Relaxed structures from a DFT study of these cases:
- a 2-atom In cluster on Ru(0001), with a full layer of H in fcc hollows
- a single In adatom on Ru(0001), with a full layer of H in fcc hollows
- a 3-atom In cluster on Ru(0001), with a full layer of H in fcc hollows
- a 4-atom In cluster on Ru(0001), with a full layer of H in fcc hollows
- a 5-atom In cluster on Ru(0001), with a full layer of H in fcc hollows
- a 6-atom In cluster on Ru(0001), with a full layer of H in fcc hollows

They can include metastable forms and reference structures, such as a clean host or a free molecule. Learned potentials proposed many of the starting structures, and made any amorphous part.

A slab (H16In3Ru64), relaxed in RPBE with the first 32 atoms held:
83
Lattice="10.788 0 0 -5.394 9.3427 0 0 0 25.9" pbc="T T F"
Ru -0.002 1.559 2
Ru 2.695 1.559 2
Ru 5.392 1.559 2
Ru 8.089 1.559 2
Ru -1.35 3.894 2
Ru 1.347 3.894 2
Ru 4.044 3.894 2
Ru 6.741 3.894 2
Ru -2.699 6.23 2
Ru -0.002 6.23 2
Ru 2.695 6.23 2
Ru 5.392 6.23 2
Ru -4.047 8.566 2
Ru -1.35 8.566 2
Ru 1.347 8.566 2
Ru 4.044 8.566 2
Ru 1.347 0.78 4.126
Ru 4.044 0.78 4.126
Ru 6.741 0.78 4.126
Ru 9.438 0.78 4.126
Ru -0.002 3.116 4.126
Ru 2.695 3.116 4.126
Ru 5.392 3.116 4.126
Ru 8.089 3.116 4.126
Ru -1.35 5.452 4.126
Ru 1.347 5.452 4.126
Ru 4.044 5.452 4.126
Ru 6.741 5.452 4.126
Ru -2.699 7.787 4.126
Ru -0.002 7.787 4.126
Ru 2.695 7.787 4.126
Ru 5.392 7.787 4.126
Ru 0.002 1.559 6.277
Ru 2.692 1.559 6.277
Ru 5.391 1.559 6.275
Ru 8.09 1.559 6.275
Ru -1.348 3.897 6.277
Ru 1.347 3.894 6.278
Ru 4.042 3.897 6.277
Ru 6.741 3.902 6.275
Ru -2.702 6.232 6.269
Ru -0.003 6.227 6.277
Ru 2.697 6.227 6.277
Ru 5.395 6.232 6.269
Ru -4.047 8.562 6.269
Ru -1.357 8.562 6.275
Ru 1.347 8.565 6.275
Ru 4.05 8.562 6.275
Ru 4.06 0.791 8.418
Ru 6.741 0.78 8.431
Ru 9.422 0.791 8.418
Ru 0.006 3.12 8.432
Ru 2.688 3.12 8.432
Ru 5.391 3.096 8.418
Ru 8.091 3.096 8.418
Ru 1.347 5.443 8.432
Ru 0.016 7.796 8.418
Ru 2.678 7.796 8.418
Ru 1.347 0.792 8.469
Ru -1.34 5.446 8.469
Ru 4.034 5.446 8.469
Ru 6.741 5.447 8.47
Ru -2.695 7.79 8.47
Ru 5.388 7.789 8.471
H 2.755 0.014 9.486
H 5.396 0.003 9.485
H 8.086 0.004 9.485
H 10.726 0.014 9.486
H 1.347 2.329 9.505
H 4.054 2.332 9.484
H 6.741 2.333 9.485
H 9.428 2.331 9.484
H 5.411 4.615 9.486
H 8.07 4.615 9.486
H -0.009 4.677 9.504
H 2.703 4.677 9.505
H -4.048 7.009 9.544
H 1.347 7.02 9.484
H -1.309 7.055 9.486
H 4.003 7.055 9.486
In -2.33 6.017 11.318
In 5.024 6.019 11.319
In -4.048 8.991 11.318

A slab (H16In3Ru64), relaxed in PBEsol with the first 32 atoms held:
83
Lattice="10.788 0 0 -5.394 9.3427 0 0 0 25.9" pbc="T T F"
Ru -0.002 1.559 2
Ru 2.695 1.559 2
Ru 5.392 1.559 2
Ru 8.089 1.559 2
Ru -1.35 3.894 2
Ru 1.347 3.894 2
Ru 4.044 3.894 2
Ru 6.741 3.894 2
Ru -2.699 6.23 2
Ru -0.002 6.23 2
Ru 2.695 6.23 2
Ru 5.392 6.23 2
Ru -4.047 8.566 2
Ru -1.35 8.566 2
Ru 1.347 8.566 2
Ru 4.044 8.566 2
Ru 1.347 0.78 4.126
Ru 4.044 0.78 4.126
Ru 6.741 0.78 4.126
Ru 9.438 0.78 4.126
Ru -0.002 3.116 4.126
Ru 2.695 3.116 4.126
Ru 5.392 3.116 4.126
Ru 8.089 3.116 4.126
Ru -1.35 5.452 4.126
Ru 1.347 5.452 4.126
Ru 4.044 5.452 4.126
Ru 6.741 5.452 4.126
Ru -2.699 7.787 4.126
Ru -0.002 7.787 4.126
Ru 2.695 7.787 4.126
Ru 5.392 7.787 4.126
Ru 0.002 1.56 6.224
Ru 2.692 1.56 6.224
Ru 5.392 1.559 6.217
Ru 8.09 1.559 6.217
Ru -1.348 3.897 6.224
Ru 1.347 3.894 6.225
Ru 4.041 3.897 6.224
Ru 6.741 3.9 6.219
Ru -2.701 6.231 6.217
Ru -0.003 6.226 6.224
Ru 2.696 6.226 6.224
Ru 5.395 6.231 6.217
Ru -4.047 8.563 6.217
Ru -1.355 8.563 6.219
Ru 1.347 8.565 6.217
Ru 4.049 8.563 6.219
Ru 4.064 0.793 8.313
Ru 6.741 0.78 8.321
Ru 9.418 0.793 8.313
Ru 0.007 3.121 8.33
Ru 2.687 3.121 8.33
Ru 5.391 3.091 8.313
Ru 8.091 3.091 8.313
Ru 1.347 5.441 8.33
Ru 0.02 7.798 8.313
Ru 2.674 7.798 8.313
Ru 1.347 0.793 8.361
Ru -1.339 5.445 8.361
Ru 4.033 5.445 8.361
Ru 6.741 5.441 8.352
Ru -2.689 7.792 8.352
Ru 5.384 7.792 8.352
H 2.767 0.018 9.345
H 10.715 0.017 9.345
H 5.414 4.603 9.345
H 8.067 4.602 9.345
H -1.3 7.063 9.345
H 3.995 7.063 9.345
H 5.399 0.005 9.36
H 8.084 0.005 9.36
H 1.347 2.332 9.383
H 4.052 2.333 9.36
H 6.741 2.33 9.36
H 9.43 2.333 9.36
H -0.006 4.676 9.383
H 2.701 4.676 9.383
H -4.047 7.008 9.377
H 1.347 7.018 9.36
In -2.414 6.066 11.06
In 5.109 6.066 11.06
In -4.047 8.893 11.06

A slab (H16In3Ru64), relaxed in RPBE with the first 32 atoms held:
83
Lattice="10.788 0 0 -5.394 9.3427 0 0 0 25.9" pbc="T T F"
Ru -0.002 1.559 2
Ru 2.695 1.559 2
Ru 5.392 1.559 2
Ru 8.089 1.559 2
Ru -1.35 3.894 2
Ru 1.347 3.894 2
Ru 4.044 3.894 2
Ru 6.741 3.894 2
Ru -2.699 6.23 2
Ru -0.002 6.23 2
Ru 2.695 6.23 2
Ru 5.392 6.23 2
Ru -4.047 8.566 2
Ru -1.35 8.566 2
Ru 1.347 8.566 2
Ru 4.044 8.566 2
Ru 1.347 0.78 4.126
Ru 4.044 0.78 4.126
Ru 6.741 0.78 4.126
Ru 9.438 0.78 4.126
Ru -0.002 3.116 4.126
Ru 2.695 3.116 4.126
Ru 5.392 3.116 4.126
Ru 8.089 3.116 4.126
Ru -1.35 5.452 4.126
Ru 1.347 5.452 4.126
Ru 4.044 5.452 4.126
Ru 6.741 5.452 4.126
Ru -2.699 7.787 4.126
Ru -0.002 7.787 4.126
Ru 2.695 7.787 4.126
Ru 5.392 7.787 4.126
Ru 0.001 1.559 6.274
Ru 2.697 1.56 6.281
Ru 5.391 1.56 6.281
Ru 8.087 1.559 6.274
Ru -1.35 3.899 6.276
Ru 1.349 3.897 6.279
Ru 4.044 3.897 6.28
Ru 6.739 3.897 6.279
Ru -2.699 6.229 6.272
Ru -0.001 6.229 6.272
Ru 2.694 6.225 6.277
Ru 5.393 6.225 6.277
Ru -4.043 8.562 6.272
Ru -1.35 8.562 6.278
Ru 1.343 8.562 6.272
Ru 4.044 8.565 6.267
Ru 1.347 0.785 8.428
Ru 4.044 0.789 8.435
Ru 6.741 0.785 8.428
Ru 9.438 0.78 8.43
Ru 0.001 3.089 8.42
Ru 2.704 3.112 8.436
Ru 5.383 3.111 8.435
Ru 8.087 3.089 8.421
Ru -1.351 5.448 8.445
Ru 4.044 5.44 8.432
Ru 2.719 7.806 8.411
Ru 5.369 7.806 8.411
Ru 1.356 5.443 8.502
Ru 6.732 5.443 8.5
Ru -2.702 7.803 8.458
Ru 0.002 7.803 8.457
H 8.095 0.002 9.485
H 10.781 0.002 9.485
H 1.345 2.327 9.49
H 4.044 2.335 9.498
H 6.743 2.328 9.49
H 9.438 2.328 9.491
H -0.021 4.589 9.483
H 8.109 4.59 9.485
H 2.69 4.678 9.517
H 5.398 4.678 9.516
H 4.044 7.021 9.481
H -1.35 7.086 9.528
H 1.413 7.098 9.468
H 6.675 7.098 9.468
H -2.704 9.333 9.502
H 0.004 9.333 9.502
In -3.074 6.09 11.139
In 0.368 6.087 11.132
In -1.346 7.19 13.551

A slab (H16In3Ru64), relaxed in PBEsol with the first 32 atoms held:
83
Lattice="10.788 0 0 -5.394 9.3427 0 0 0 25.9" pbc="T T F"
Ru -0.002 1.559 2
Ru 2.695 1.559 2
Ru 5.392 1.559 2
Ru 8.089 1.559 2
Ru -1.35 3.894 2
Ru 1.347 3.894 2
Ru 4.044 3.894 2
Ru 6.741 3.894 2
Ru -2.699 6.23 2
Ru -0.002 6.23 2
Ru 2.695 6.23 2
Ru 5.392 6.23 2
Ru -4.047 8.566 2
Ru -1.35 8.566 2
Ru 1.347 8.566 2
Ru 4.044 8.566 2
Ru 1.347 0.78 4.126
Ru 4.044 0.78 4.126
Ru 6.741 0.78 4.126
Ru 9.438 0.78 4.126
Ru -0.002 3.116 4.126
Ru 2.695 3.116 4.126
Ru 5.392 3.116 4.126
Ru 8.089 3.116 4.126
Ru -1.35 5.452 4.126
Ru 1.347 5.452 4.126
Ru 4.044 5.452 4.126
Ru 6.741 5.452 4.126
Ru -2.699 7.787 4.126
Ru -0.002 7.787 4.126
Ru 2.695 7.787 4.126
Ru 5.392 7.787 4.126
Ru 0.001 1.558 6.217
Ru 2.697 1.56 6.226
Ru 5.391 1.56 6.226
Ru 8.087 1.558 6.217
Ru -1.35 3.898 6.221
Ru 1.349 3.895 6.224
Ru 4.044 3.896 6.225
Ru 6.738 3.895 6.224
Ru -2.698 6.229 6.219
Ru -0.002 6.229 6.219
Ru 2.696 6.225 6.223
Ru 5.392 6.225 6.223
Ru -4.045 8.564 6.215
Ru -1.35 8.562 6.224
Ru 1.344 8.564 6.215
Ru 4.044 8.566 6.209
Ru 1.345 0.786 8.323
Ru 4.044 0.79 8.328
Ru 6.742 0.786 8.323
Ru 9.438 0.779 8.319
Ru 0.002 3.085 8.317
Ru 2.705 3.11 8.331
Ru 5.383 3.111 8.332
Ru 8.086 3.085 8.316
Ru -1.35 5.447 8.346
Ru 4.044 5.439 8.33
Ru 2.725 7.81 8.306
Ru 5.363 7.81 8.306
Ru 1.36 5.44 8.367
Ru 6.728 5.44 8.367
Ru -2.707 7.805 8.351
Ru 0.007 7.805 8.35
H -0.013 4.582 9.348
H 8.101 4.583 9.348
H 1.428 7.087 9.327
H 6.66 7.087 9.326
H 8.095 0.004 9.361
H 10.781 0.004 9.36
H 1.345 2.328 9.367
H 4.044 2.333 9.375
H 6.742 2.328 9.367
H 9.438 2.326 9.364
H 2.689 4.678 9.385
H 5.399 4.677 9.386
H 4.044 7.018 9.361
H -1.35 7.11 9.374
H -2.707 9.337 9.375
H 0.006 9.337 9.375
In -2.972 6.159 10.882
In 0.272 6.159 10.881
In -1.349 6.863 13.354

A slab (H16In4Ru64), relaxed in r2SCAN+rVV10 with the first 32 atoms held:
84
Lattice="10.788 0 0 -5.394 9.3427 0 0 0 25.9" pbc="T T F"
Ru -0.002 1.559 2
Ru 2.695 1.559 2
Ru 5.392 1.559 2
Ru 8.089 1.559 2
Ru -1.35 3.894 2
Ru 1.347 3.894 2
Ru 4.044 3.894 2
Ru 6.741 3.894 2
Ru -2.699 6.23 2
Ru -0.002 6.23 2
Ru 2.695 6.23 2
Ru 5.392 6.23 2
Ru -4.047 8.566 2
Ru -1.35 8.566 2
Ru 1.347 8.566 2
Ru 4.044 8.566 2
Ru 1.347 0.78 4.126
Ru 4.044 0.78 4.126
Ru 6.741 0.78 4.126
Ru 9.438 0.78 4.126
Ru -0.002 3.116 4.126
Ru 2.695 3.116 4.126
Ru 5.392 3.116 4.126
Ru 8.089 3.116 4.126
Ru -1.35 5.452 4.126
Ru 1.347 5.452 4.126
Ru 4.044 5.452 4.126
Ru 6.741 5.452 4.126
Ru -2.699 7.787 4.126
Ru -0.002 7.787 4.126
Ru 2.695 7.787 4.126
Ru 5.392 7.787 4.126
Ru -0.005 1.557 6.226
Ru 2.699 1.562 6.22
Ru 5.389 1.559 6.226
Ru 8.089 1.555 6.225
Ru -1.348 3.891 6.222
Ru 1.352 3.889 6.227
Ru 4.042 3.89 6.221
Ru 6.737 3.894 6.22
Ru -2.697 6.232 6.227
Ru -0.002 6.231 6.229
Ru 2.699 6.232 6.233
Ru 5.388 6.229 6.226
Ru -4.05 8.568 6.232
Ru -1.349 8.573 6.23
Ru 1.35 8.568 6.23
Ru 4.042 8.568 6.231
Ru -0.017 3.137 8.343
Ru 8.095 3.144 8.315
Ru -1.351 5.456 8.335
Ru 1.326 5.465 8.327
Ru 6.762 5.464 8.323
Ru -2.697 7.763 8.329
Ru 0.001 7.764 8.331
Ru 2.693 7.787 8.344
Ru 5.388 7.772 8.335
Ru 1.345 0.777 8.364
Ru 4.042 0.768 8.375
Ru 6.745 0.769 8.369
Ru 9.431 0.765 8.373
Ru 2.691 3.121 8.373
Ru 5.402 3.125 8.365
Ru 4.044 5.465 8.367
H 6.783 2.391 9.345
H 8.086 0.015 9.401
H -1.378 2.393 9.351
H 1.306 2.419 9.372
H 4.084 2.37 9.374
H -0.005 4.662 9.39
H 2.646 4.682 9.36
H 5.453 4.682 9.354
H 8.088 4.674 9.383
H -4.04 7.003 9.381
H -1.351 7.005 9.382
H 1.341 7.004 9.383
H 4.043 6.997 9.392
H -2.692 9.279 9.362
H -0.012 9.299 9.364
H 5.407 9.294 9.355
In 2.585 1.467 11.026
In -0.57 1.22 11.144
In 5.8 1.392 11.115
In 4.078 4.303 11.106

A slab (H16In4Ru64), relaxed in r2SCAN+rVV10 with the first 32 atoms held:
84
Lattice="10.788 0 0 -5.394 9.3427 0 0 0 25.9" pbc="T T F"
Ru -0.002 1.559 2
Ru 2.695 1.559 2
Ru 5.392 1.559 2
Ru 8.089 1.559 2
Ru -1.35 3.894 2
Ru 1.347 3.894 2
Ru 4.044 3.894 2
Ru 6.741 3.894 2
Ru -2.699 6.23 2
Ru -0.002 6.23 2
Ru 2.695 6.23 2
Ru 5.392 6.23 2
Ru -4.047 8.566 2
Ru -1.35 8.566 2
Ru 1.347 8.566 2
Ru 4.044 8.566 2
Ru 1.347 0.78 4.126
Ru 4.044 0.78 4.126
Ru 6.741 0.78 4.126
Ru 9.438 0.78 4.126
Ru -0.002 3.116 4.126
Ru 2.695 3.116 4.126
Ru 5.392 3.116 4.126
Ru 8.089 3.116 4.126
Ru -1.35 5.452 4.126
Ru 1.347 5.452 4.126
Ru 4.044 5.452 4.126
Ru 6.741 5.452 4.126
Ru -2.699 7.787 4.126
Ru -0.002 7.787 4.126
Ru 2.695 7.787 4.126
Ru 5.392 7.787 4.126
Ru -0.001 1.555 6.229
Ru 2.698 1.559 6.222
Ru 5.39 1.559 6.222
Ru 8.089 1.555 6.229
Ru -1.351 3.892 6.219
Ru 1.353 3.895 6.228
Ru 4.043 3.895 6.223
Ru 6.734 3.895 6.228
Ru -2.7 6.233 6.223
Ru -0.001 6.234 6.223
Ru 2.698 6.231 6.23
Ru 5.389 6.231 6.23
Ru -4.046 8.567 6.228
Ru -1.35 8.571 6.224
Ru 1.345 8.567 6.228
Ru 4.043 8.565 6.232
Ru 9.437 0.772 8.341
Ru -0.031 3.129 8.322
Ru 8.117 3.129 8.322
Ru -1.351 5.422 8.319
Ru 1.331 5.463 8.329
Ru 6.755 5.463 8.328
Ru 2.703 7.793 8.341
Ru 5.383 7.793 8.341
Ru 1.328 0.777 8.364
Ru 4.043 0.778 8.381
Ru 6.758 0.777 8.364
Ru 2.691 3.124 8.366
Ru 5.394 3.124 8.366
Ru 4.043 5.468 8.378
Ru -2.713 7.773 8.354
Ru 0.011 7.773 8.354
H 1.286 2.379 9.332
H 6.8 2.378 9.332
H -1.351 6.94 9.317
H 0.004 0.009 9.394
H 8.082 0.008 9.394
H -1.351 2.344 9.38
H 4.042 2.354 9.397
H -2.696 4.671 9.38
H -0.005 4.671 9.381
H 2.631 4.681 9.359
H 5.453 4.68 9.359
H -4.032 7.01 9.39
H 1.33 7.01 9.391
H 4.043 7.008 9.393
H -2.731 9.305 9.371
H 0.028 9.305 9.371
In 2.345 1.577 11.085
In 5.739 1.581 11.084
In 4.04 4.408 11.124
In -1.345 8.164 11.136

A slab (H16In4Ru64), relaxed in r2SCAN+rVV10 with the first 32 atoms held:
84
Lattice="10.788 0 0 -5.394 9.3427 0 0 0 25.9" pbc="T T F"
Ru -0.002 1.559 2
Ru 2.695 1.559 2
Ru 5.392 1.559 2
Ru 8.089 1.559 2
Ru -1.35 3.894 2
Ru 1.347 3.894 2
Ru 4.044 3.894 2
Ru 6.741 3.894 2
Ru -2.699 6.23 2
Ru -0.002 6.23 2
Ru 2.695 6.23 2
Ru 5.392 6.23 2
Ru -4.047 8.566 2
Ru -1.35 8.566 2
Ru 1.347 8.566 2
Ru 4.044 8.566 2
Ru 1.347 0.78 4.126
Ru 4.044 0.78 4.126
Ru 6.741 0.78 4.126
Ru 9.438 0.78 4.126
Ru -0.002 3.116 4.126
Ru 2.695 3.116 4.126
Ru 5.392 3.116 4.126
Ru 8.089 3.116 4.126
Ru -1.35 5.452 4.126
Ru 1.347 5.452 4.126
Ru 4.044 5.452 4.126
Ru 6.741 5.452 4.126
Ru -2.699 7.787 4.126
Ru -0.002 7.787 4.126
Ru 2.695 7.787 4.126
Ru 5.392 7.787 4.126
Ru -0.001 1.56 6.223
Ru 2.697 1.563 6.231
Ru 5.389 1.563 6.231
Ru 8.087 1.56 6.223
Ru -1.351 3.901 6.22
Ru 1.35 3.896 6.231
Ru 4.043 3.895 6.233
Ru 6.735 3.895 6.231
Ru -2.699 6.231 6.222
Ru -0.003 6.231 6.223
Ru 2.696 6.226 6.231
Ru 5.39 6.226 6.231
Ru -4.043 8.563 6.22
Ru -1.351 8.566 6.222
Ru 1.341 8.563 6.221
Ru 4.043 8.565 6.223
Ru 1.317 0.796 8.323
Ru 6.768 0.795 8.324
Ru 9.437 0.781 8.338
Ru -0.005 3.084 8.322
Ru 2.706 3.124 8.344
Ru 5.379 3.124 8.344
Ru 8.09 3.085 8.324
Ru 4.043 5.438 8.344
Ru 2.721 7.806 8.323
Ru 5.364 7.806 8.324
Ru 4.043 0.795 8.395
Ru -1.352 5.444 8.357
Ru 1.358 5.445 8.398
Ru 6.727 5.445 8.395
Ru -2.708 7.793 8.354
Ru 0.005 7.792 8.357
H 2.617 0.022 9.35
H 5.469 0.023 9.351
H 8.091 0.004 9.381
H 10.782 0.004 9.381
H 1.335 2.332 9.377
H 4.043 2.327 9.403
H 6.75 2.332 9.378
H 9.436 2.335 9.381
H -0.024 4.595 9.35
H 8.109 4.596 9.351
H 2.685 4.679 9.404
H 5.401 4.678 9.403
H -1.352 7.01 9.366
H 4.042 7.021 9.378
H 1.403 7.067 9.35
H 6.684 7.067 9.35
In -3.033 6.041 10.973
In 0.324 6.042 10.971
In -1.353 8.95 10.973
In -1.353 7.01 13.388

A slab (H16In4Ru64), relaxed in RPBE with the first 32 atoms held:
84
Lattice="10.788 0 0 -5.394 9.3427 0 0 0 25.9" pbc="T T F"
Ru -0.002 1.559 2
Ru 2.695 1.559 2
Ru 5.392 1.559 2
Ru 8.089 1.559 2
Ru -1.35 3.894 2
Ru 1.347 3.894 2
Ru 4.044 3.894 2
Ru 6.741 3.894 2
Ru -2.699 6.23 2
Ru -0.002 6.23 2
Ru 2.695 6.23 2
Ru 5.392 6.23 2
Ru -4.047 8.566 2
Ru -1.35 8.566 2
Ru 1.347 8.566 2
Ru 4.044 8.566 2
Ru 1.347 0.78 4.126
Ru 4.044 0.78 4.126
Ru 6.741 0.78 4.126
Ru 9.438 0.78 4.126
Ru -0.002 3.116 4.126
Ru 2.695 3.116 4.126
Ru 5.392 3.116 4.126
Ru 8.089 3.116 4.126
Ru -1.35 5.452 4.126
Ru 1.347 5.452 4.126
Ru 4.044 5.452 4.126
Ru 6.741 5.452 4.126
Ru -2.699 7.787 4.126
Ru -0.002 7.787 4.126
Ru 2.695 7.787 4.126
Ru 5.392 7.787 4.126
Ru -0.005 1.556 6.272
Ru 2.698 1.56 6.275
Ru 5.389 1.559 6.275
Ru 8.09 1.555 6.27
Ru -1.349 3.891 6.272
Ru 1.353 3.889 6.275
Ru 4.043 3.891 6.268
Ru 6.736 3.891 6.273
Ru -2.699 6.232 6.277
Ru -0.001 6.232 6.277
Ru 2.699 6.231 6.279
Ru 5.388 6.229 6.275
Ru -4.051 8.569 6.278
Ru -1.35 8.573 6.278
Ru 1.35 8.568 6.276
Ru 4.042 8.568 6.274
Ru -0.014 3.133 8.424
Ru 8.098 3.136 8.41
Ru -1.35 5.454 8.429
Ru 1.331 5.462 8.418
Ru 6.759 5.461 8.417
Ru -2.698 7.767 8.42
Ru -0.001 7.768 8.421
Ru 2.694 7.785 8.432
Ru 5.39 7.775 8.427
Ru 1.347 0.776 8.46
Ru 4.042 0.77 8.473
Ru 6.74 0.771 8.461
Ru 9.435 0.769 8.472
Ru 2.691 3.12 8.47
Ru 5.398 3.12 8.463
Ru 4.043 5.46 8.464
H 8.087 0.009 9.508
H -1.362 2.374 9.483
H 1.312 2.407 9.491
H 4.066 2.364 9.521
H 6.777 2.389 9.473
H -2.699 4.673 9.489
H -0.002 4.671 9.491
H 2.651 4.684 9.489
H 5.446 4.682 9.479
H -4.043 7.005 9.489
H -1.349 7.004 9.489
H 1.341 7.003 9.489
H 4.045 6.992 9.504
H -2.691 9.286 9.492
H -0.006 9.296 9.491
H 5.404 9.306 9.482
In 2.457 1.435 11.285
In 5.817 1.372 11.324
In 4.085 4.361 11.325
In 9.845 0.975 11.407

A slab (H16In4Ru64), relaxed in PBEsol with the first 32 atoms held:
84
Lattice="10.788 0 0 -5.394 9.3427 0 0 0 25.9" pbc="T T F"
Ru -0.002 1.559 2
Ru 2.695 1.559 2
Ru 5.392 1.559 2
Ru 8.089 1.559 2
Ru -1.35 3.894 2
Ru 1.347 3.894 2
Ru 4.044 3.894 2
Ru 6.741 3.894 2
Ru -2.699 6.23 2
Ru -0.002 6.23 2
Ru 2.695 6.23 2
Ru 5.392 6.23 2
Ru -4.047 8.566 2
Ru -1.35 8.566 2
Ru 1.347 8.566 2
Ru 4.044 8.566 2
Ru 1.347 0.78 4.126
Ru 4.044 0.78 4.126
Ru 6.741 0.78 4.126
Ru 9.438 0.78 4.126
Ru -0.002 3.116 4.126
Ru 2.695 3.116 4.126
Ru 5.392 3.116 4.126
Ru 8.089 3.116 4.126
Ru -1.35 5.452 4.126
Ru 1.347 5.452 4.126
Ru 4.044 5.452 4.126
Ru 6.741 5.452 4.126
Ru -2.699 7.787 4.126
Ru -0.002 7.787 4.126
Ru 2.695 7.787 4.126
Ru 5.392 7.787 4.126
Ru -0.004 1.556 6.221
Ru 2.699 1.561 6.217
Ru 5.389 1.558 6.222
Ru 8.089 1.554 6.219
Ru -1.347 3.892 6.211
Ru 1.351 3.889 6.219
Ru 4.042 3.891 6.216
Ru 6.736 3.894 6.21
Ru -2.697 6.232 6.215
Ru -0.002 6.23 6.216
Ru 2.7 6.232 6.225
Ru 5.387 6.228 6.218
Ru -4.05 8.569 6.224
Ru -1.35 8.573 6.221
Ru 1.35 8.569 6.223
Ru 4.041 8.569 6.223
Ru -0.017 3.135 8.33
Ru 5.405 3.126 8.35
Ru 8.094 3.144 8.298
Ru -1.35 5.457 8.319
Ru 1.327 5.465 8.312
Ru 6.762 5.464 8.308
Ru -2.696 7.762 8.312
Ru 0 7.763 8.314
Ru 2.694 7.787 8.33
Ru 5.388 7.771 8.319
Ru 1.346 0.774 8.357
Ru 4.042 0.765 8.365
Ru 6.745 0.768 8.364
Ru 9.431 0.765 8.363
Ru 2.689 3.122 8.359
Ru 4.044 5.464 8.36
H -1.391 2.409 9.332
H 6.799 2.399 9.33
H 2.632 4.693 9.347
H 5.469 4.695 9.339
H 5.412 9.278 9.345
H 8.087 0.005 9.393
H 1.3 2.425 9.359
H 4.081 2.364 9.351
H -2.698 4.676 9.363
H -0.005 4.669 9.371
H -4.041 7.003 9.36
H -1.35 7.003 9.363
H 1.341 7.004 9.364
H 4.044 7.002 9.379
H -2.693 9.264 9.353
H -0.013 9.278 9.352
In 2.59 1.476 11.014
In -0.519 1.28 11.084
In 5.773 1.419 11.074
In 4.09 4.248 11.061

A slab (H16In4Ru64), relaxed in RPBE with the first 32 atoms held:
84
Lattice="10.788 0 0 -5.394 9.3427 0 0 0 25.9" pbc="T T F"
Ru -0.002 1.559 2
Ru 2.695 1.559 2
Ru 5.392 1.559 2
Ru 8.089 1.559 2
Ru -1.35 3.894 2
Ru 1.347 3.894 2
Ru 4.044 3.894 2
Ru 6.741 3.894 2
Ru -2.699 6.23 2
Ru -0.002 6.23 2
Ru 2.695 6.23 2
Ru 5.392 6.23 2
Ru -4.047 8.566 2
Ru -1.35 8.566 2
Ru 1.347 8.566 2
Ru 4.044 8.566 2
Ru 1.347 0.78 4.126
Ru 4.044 0.78 4.126
Ru 6.741 0.78 4.126
Ru 9.438 0.78 4.126
Ru -0.002 3.116 4.126
Ru 2.695 3.116 4.126
Ru 5.392 3.116 4.126
Ru 8.089 3.116 4.126
Ru -1.35 5.452 4.126
Ru 1.347 5.452 4.126
Ru 4.044 5.452 4.126
Ru 6.741 5.452 4.126
Ru -2.699 7.787 4.126
Ru -0.002 7.787 4.126
Ru 2.695 7.787 4.126
Ru 5.392 7.787 4.126
Ru 0.001 1.56 6.271
Ru 2.699 1.562 6.278
Ru 5.388 1.562 6.278
Ru 8.087 1.56 6.271
Ru -1.35 3.901 6.269
Ru 1.351 3.897 6.278
Ru 4.044 3.894 6.28
Ru 6.736 3.897 6.278
Ru -2.699 6.23 6.275
Ru -0.001 6.23 6.275
Ru 2.696 6.225 6.279
Ru 5.392 6.225 6.278
Ru -4.041 8.562 6.269
Ru -1.35 8.566 6.275
Ru 1.341 8.562 6.269
Ru 4.044 8.563 6.271
Ru 1.324 0.791 8.413
Ru 6.764 0.791 8.413
Ru 9.438 0.78 8.428
Ru -0.003 3.091 8.413
Ru 2.706 3.122 8.434
Ru 5.382 3.122 8.434
Ru 8.091 3.09 8.413
Ru -1.35 5.442 8.449
Ru 4.044 5.439 8.434
Ru -2.707 7.792 8.449
Ru 0.007 7.792 8.449
Ru 2.716 7.801 8.413
Ru 5.371 7.801 8.413
Ru 4.044 0.791 8.509
Ru 1.356 5.446 8.509
Ru 6.732 5.446 8.509
H 2.615 0.018 9.481
H 5.473 0.019 9.481
H 8.094 0.004 9.486
H 10.782 0.005 9.485
H 1.335 2.331 9.482
H 4.044 2.333 9.518
H 6.752 2.331 9.482
H 9.438 2.332 9.485
H -0.027 4.594 9.481
H 8.114 4.594 9.481
H 2.692 4.675 9.518
H 5.396 4.675 9.518
H -1.35 7.009 9.508
H 4.044 7.021 9.482
H 1.402 7.07 9.481
H 6.686 7.07 9.481
In -3.096 6.001 11.195
In 0.4 5.999 11.197
In -1.349 9.029 11.197
In -1.349 7.008 13.673
